Relaxed surfaces of Ag2SO3 (P21/c)

Miller indices refer to the conventional cell with roughly a = 4.6 Å, b = 8.0 Å, c = 10.3 Å, beta = 112.0°. A slab's termination, or an adsorbate's site, needn't be the most stable one. Unless it was free, the lattice is the bulk crystal's, which may come from another functional.

A (001) slab (16 Ag, 24 O and 8 S atoms), relaxed in r2SCAN:
48
Lattice="4.6028 0 0 0 8.0102 0 0 0 32.8195" pbc="T T F"
O 0.724 2.394 7.064
O 2.349 0.83 8.025
S 1.794 2.247 8.069
Ag 3.652 3.7 8.083
Ag 1.111 7.176 8.55
O 4.24 5.653 9.003
O 1.148 2.41 9.469
Ag 4.044 0.989 9.842
S 3.686 5.732 10.449
O 2.977 7.062 10.539
Ag 2.253 3.818 11.079
O 0.302 5.792 11.334
O 3.173 1.791 11.987
Ag 1.231 7.882 12.115
O 0.506 3.052 12.768
S 4.396 1.705 12.875
Ag 3.936 4.925 13.42
O 2.304 6.471 13.761
O 3.874 1.612 14.298
Ag 2.196 3.119 14.629
S 1.756 6.369 15.174
O 1.04 5.02 15.253
Ag 0.321 0.199 15.954
O 2.958 6.275 16.087
O 1.281 2.269 16.733
Ag 3.918 4.204 16.865
O 3.199 1.015 17.567
S 2.483 2.364 17.646
Ag 2.043 7.125 18.19
O 0.365 5.617 18.522
O 1.935 2.466 19.059
Ag 0.303 0.92 19.399
S 4.446 5.71 19.945
O 3.734 7.057 20.051
Ag 3.008 3.877 20.704
O 1.067 5.796 20.832
O 3.937 1.787 21.486
Ag 1.987 7.824 21.741
O 1.262 3.057 22.281
S 0.553 1.727 22.371
Ag 0.195 4.994 22.977
O 3.091 6.415 23.351
O 4.602 1.648 23.816
Ag 3.129 3.171 24.269
Ag 0.587 7.705 24.737
O 1.89 4.835 24.794
S 2.445 6.252 24.75
O 3.515 6.399 25.755

A (110) slab (24 Ag, 36 O and 12 S atoms), relaxed in r2SCAN:
72
Lattice="9.2385 0 0 1.907 10.096 0 0 0 25.5402" pbc="T T F"
O 8.615 0.607 7.467
O 9.079 5.403 7.481
O 4.326 4.215 7.896
Ag 6.339 3.401 8.028
Ag 1.678 8.372 8.112
O 3.821 8.922 8.162
Ag 1.086 3.538 8.259
O 8.832 7.666 8.411
S 8.534 6.191 8.605
O 6.583 0.944 8.796
S 8.099 1.059 8.767
O 8.29 2.628 8.808
S 3.378 3.537 8.858
O 3.91 2.136 9.083
Ag 6.236 5.946 9.184
Ag 7.003 9.255 9.26
S 4.633 8.603 9.363
O 4.447 7.106 9.673
O 9.332 5.774 9.876
Ag 2.321 6.331 9.891
O 3.459 4.246 10.19
O 4.019 9.286 10.578
Ag 5.803 2.327 10.685
Ag 10.964 10 10.656
Ag 3.299 1.149 11.035
Ag 9.029 3.68 11.036
O 6.766 4.44 11.214
O 8.188 9.465 11.414
Ag 8.535 7.095 11.792
O 1.487 7.867 11.9
S 6.184 4.99 12.514
O 6.442 6.492 12.463
O 0.467 0.869 12.746
Ag 3.861 4.272 12.72
O 6.158 1.356 12.794
S 0.8 2.344 12.787
O 2.328 2.435 12.783
Ag 4.67 8.049 12.82
O 6.204 9.886 12.757
S 7.732 9.977 12.753
S 2.348 7.331 13.027
O 2.089 5.829 13.077
O 7.045 4.454 13.64
Ag 9.236 5.226 13.748
O 9.582 2.856 14.126
O 1.766 7.881 14.326
Ag 3.325 1.076 14.506
Ag 8.741 8.641 14.505
Ag 6.806 2.321 14.884
Ag 2.729 9.994 14.856
O 4.513 3.035 14.962
O 5.073 8.075 15.35
Ag 6.211 5.99 15.649
O 8.439 6.547 15.664
O 4.084 5.215 15.867
S 3.898 3.718 16.177
Ag 1.528 3.066 16.28
Ag 2.296 6.375 16.356
O 2.715 0.089 16.457
O 9.28 1.281 16.744
S 5.153 8.784 16.682
O 9.481 9.693 16.732
S 7.764 1.166 16.773
S 9.236 6.13 16.935
O 8.938 4.655 17.13
Ag 7.446 8.783 17.281
O 4.711 3.399 17.378
Ag 6.853 3.949 17.428
Ag 2.193 8.92 17.512
O 4.206 8.106 17.644
O 7.248 1.618 18.073
O 8.691 6.918 18.059

A (012) slab (24 Ag, 36 O and 12 S atoms), relaxed in r2SCAN:
72
Lattice="4.6028 0 0 -0.7752 18.6433 0 0 0 26.5668" pbc="T T F"
O 3.691 14.116 7.705
Ag 0.64 15.612 8.047
Ag 2.549 2.834 8.078
O 1.25 5.549 8.072
Ag 0.607 7.605 8.237
O 2.332 9.472 8.165
O 1.357 0.755 8.337
O 1.914 17.345 8.438
O 0.118 3.471 8.556
S 3.1 13.515 8.949
S 3.451 8.972 9.029
Ag 1.456 11.572 8.956
S 0.676 4.729 9.211
S 1.506 18.589 9.2
O 4.113 10.19 9.671
O 2.426 14.642 9.73
O -0.334 13.068 9.83
Ag 4.146 1.334 9.897
O 1.874 4.249 10.01
Ag 3.629 16.611 10.046
O 2.824 8.179 10.17
O 0.684 18.125 10.417
Ag 3.901 5.996 10.797
Ag 1.289 9.377 11.308
Ag 3.125 11.487 11.318
Ag 0.631 14.607 11.419
O 4.333 2.405 11.916
Ag 1.254 4.03 12.28
O 2.55 16.34 12.253
O 1.459 12.554 12.4
O 0.498 7.429 12.483
O 2.421 5.945 12.725
Ag 1.586 18.481 12.689
O 0.158 10.559 12.913
S 3.727 15.776 13.015
S 3.727 1.807 13.181
S 1.651 7.083 13.386
S 0.876 11.758 13.552
O -0.158 16.974 13.654
O 2.957 2.945 13.842
Ag 3.017 9.052 13.878
O 0.278 1.461 14.084
O 3.144 14.979 14.167
Ag 4.124 4.86 14.287
O 2.053 11.193 14.314
O 1.045 6.485 14.65
Ag 3.972 12.926 15.148
Ag 1.477 16.047 15.249
Ag 3.314 18.156 15.259
Ag 1.477 2.894 15.77
O 3.919 9.408 16.15
O 2.553 0.711 16.397
Ag 0.973 10.922 16.521
O 3.504 4.641 16.557
Ag 1.231 7.556 16.67
O 0.334 14.465 16.736
O 2.177 12.891 16.837
O 0.49 17.344 16.896
S 0.1 4.161 17.356
S 3.097 8.944 17.367
S 1.152 18.561 17.538
S 1.503 14.018 17.617
Ag 3.147 15.961 17.611
O 0.657 5.419 18.011
O 2.689 10.188 18.128
O 4.021 8.135 18.23
Ag 0.168 1.285 18.33
O 2.271 18.062 18.402
O 4.128 3.341 18.495
Ag 2.829 6.056 18.489
Ag 3.963 11.921 18.52
O 0.912 13.417 18.862

A (101) slab (24 Ag, 36 O and 12 S atoms), relaxed in r2SCAN with the first 32 atoms held:
72
Lattice="8.0102 0 0 0 12.7274 0 0 0 25.5713" pbc="T T F"
O 1.758 3.485 10.648
O 0.993 10.731 10.914
Ag 4.179 9.717 10.985
O 2.448 12.681 10.956
Ag 0.174 8.382 11.138
O 6.454 5.418 11.167
O 4.998 7.368 11.209
O 5.763 1.886 11.475
Ag 3.101 6.136 11.679
S 6.348 6.838 11.693
S 1.662 3.373 12.154
Ag 4.909 4.074 12.169
O 2.247 8.325 12.372
O 3.013 2.843 12.639
Ag 7.836 1.829 12.71
O 1.557 4.793 12.68
Ag 3.831 0.494 12.862
O 5.562 10.257 12.891
O 7.018 12.207 12.933
O 6.252 6.726 13.199
Ag 0.904 10.976 13.403
S 5.667 11.677 13.417
S 2.343 8.213 13.878
Ag 7.106 8.914 13.893
O 1.758 0.437 14.097
Ag 4.179 6.668 14.434
O 0.993 7.683 14.363
O 2.448 9.633 14.405
O 6.454 2.369 14.615
Ag 0.174 5.333 14.586
O 4.998 4.319 14.657
O 5.763 11.565 14.923
O 1.697 7.198 7.424
O 5.194 9.645 7.618
Ag 0.473 10.344 8.153
Ag 3.168 8.882 8.251
O 6.57 7.75 8.365
S 6.405 9.244 8.379
O 2.967 5.398 8.486
S 1.696 6.289 8.595
Ag 4.811 6.539 8.615
O 2.245 11.339 8.917
O 5.631 0.652 9.39
Ag 7.91 4.835 9.409
O 7.076 2.612 9.535
Ag 3.914 3.617 9.555
O 1.941 7.19 9.804
O 6.212 9.666 9.84
S 5.729 2.024 9.957
Ag 0.812 1.251 10.063
Ag 7.01 11.87 10.328
S 2.35 11.256 10.436
S 6.355 3.794 15.135
Ag 3.005 3.18 15.244
Ag 4.817 1.072 15.508
S 1.723 0.299 15.614
O 2.207 5.384 15.731
O 5.946 7.86 15.767
Ag 7.919 11.434 16.017
O 3.071 12.438 16.037
O 1.626 1.67 16.182
Ag 3.905 10.216 16.163
O 6.25 3.711 16.654
Ag 0.806 8.511 16.956
S 5.701 8.762 16.977
O 6.972 9.652 17.085
S 2.4 5.806 17.193
O 2.565 7.3 17.206
Ag 7.173 6.169 17.32
Ag 4.478 4.707 17.418
O 1.189 5.405 17.954
O 5.702 7.852 18.148
